Relaxed structures: Fm-3m LiI(100) on Fm-3m CsF(100)

1 cell of LiI(100) on 1 of CsF(100), with [01-1] along [011]; the film is strained by −0.3% and −0.3% in the plane and +0.4% along its normal. The learned potential PET-MAD placed the film on the substrate, for up to three pairs of terminations. DFT then relaxed up to 6 Å on each side of the interface, with the rest of the substrate held and the rest of the film rigid, and the same atoms of each slab alone.

The interface (7 Cs, 7 F, 7 I and 7 Li atoms), relaxed in r2SCAN+rVV10:
28
Lattice="4.2077 0 0 0 4.2077 0 0 0 53.76" pbc="T T F"
Cs 4.205 0.002 6.91
F 2.099 2.104 7.021
F 4.207 0.008 9.854
Cs 2.111 2.112 9.924
Cs 0 0 12.912
F 2.104 2.104 12.912
F 0 0 15.888
Cs 2.104 2.104 15.888
Cs 0 0 18.863
F 2.104 2.104 18.863
F 0.025 0.032 21.884
Cs 2.128 2.135 21.86
Cs 0.049 0.059 24.83
F 2.155 2.167 24.851
I 0.085 0.143 28.79
Li 2.189 2.243 28.954
Li 0.085 0.145 31.758
I 2.189 2.248 31.847
I 0.084 0.145 34.836
Li 2.188 2.249 34.836
Li 0.084 0.145 37.834
I 2.188 2.249 37.834
I 0.084 0.145 40.833
Li 2.188 2.249 40.833
I 2.192 2.247 43.756
Li 0.098 0.152 43.89
Li 2.193 2.25 46.553
I 0.089 0.141 46.822

The strained slab of Fm-3m LiI(100) alone (7 I and 7 Li atoms), relaxed in r2SCAN+rVV10:
14
Lattice="4.2077 0 0 0 4.2077 0 0 0 32" pbc="T T F"
I 0.084 0.144 7.01
Li 2.198 2.24 7.279
Li 0.075 0.142 9.937
I 2.184 2.253 10.084
I 0.078 0.15 13.004
Li 2.182 2.254 13.004
Li 0.078 0.15 16.002
I 2.182 2.254 16.002
I 0.078 0.15 19
Li 2.182 2.254 19
I 2.186 2.252 21.924
Li 0.092 0.157 22.058
Li 2.187 2.255 24.721
I 0.083 0.146 24.99
